Computed properties of Ca5Au4Ge (P4/mmm)

The starting structure is a guess, made by putting other elements into a known structure and scaling its cell.

r2SCAN: meta-GGA DFT (our DFT code), gave the structure
HSE06: hybrid DFT (our DFT code), at the r2SCAN geometry
PBEsol: plane-wave DFT (our DFT code), relaxed for itself
PET-OMAD-S: machine-learned potential, relaxed for itself

Computing times, on virtual CPUs of a shared AMD EPYC server
Method | k-points | One run
r2SCAN (our DFT code) | 9×9×2 | 72 s on 1 CPU
r2SCAN (VASP) | 9×9×2 | not given
PBEsol (our DFT code) | 9×9×2 | 48 s on 1 CPU
r2SCAN+SOC (our DFT code) | 9×9×2 | 56 s on 2 CPUs
HSE06 (our DFT code) | 9×9×2 | 37 s on 8 CPUs
HSEsol (our DFT code) | 9×9×2 | 43 s on 8 CPUs
PET-OMAD-S | n/a | under 1 s on 1 CPU
One run is the wall time to compute the 10-atom cell from scratch, at fixed geometry with those k-points, plus any analysis of its bands, orbitals and charges, which differs between methods.

HSE06 tends to make a metal's bands too wide and its moments too large, so a GGA is often nearer to measurement. The density of states is a broadened average over interpolated bands, and can be 20% or more from the value at the Fermi level itself.

The crystal is tetragonal (P4/mmm). Its primitive cell in POSCAR format:
Ca5Au4Ge
1.0
3.5774 0 0
0 3.5774 0
0 0 18.347
Ca Ge Au
5 1 4
Direct
0 0 0
0 0 0.1993
0 0 0.8007
0 0 0.3999
0 0 0.6001
0.5 0.5 0.5
0.5 0.5 0.0983
0.5 0.5 0.9017
0.5 0.5 0.2977
0.5 0.5 0.7023

Property | Method and value
Formation energy (eV/atom) | r2SCAN gives −0.776, PBEsol gives −0.716, PET-OMAD-S gives −0.710
Volume per atom (Å³) | r2SCAN gives 23.48, PBEsol gives 22.76, PET-OMAD-S gives 22.81
Bulk modulus (GPa) | PBEsol gives 56, PET-OMAD-S gives 53
Density of states at E_F (states/eV per atom) | r2SCAN gives 0.56, HSE06 gives 0.49, PBEsol gives 0.57
Highest phonon at Γ (cm⁻¹) | PBEsol gives 203, PET-OMAD-S gives 206

It has no band gap in r2SCAN. It has none in HSE06 or HSEsol either.

At 0 K, PBEsol finds no imaginary vibration at the zone centre.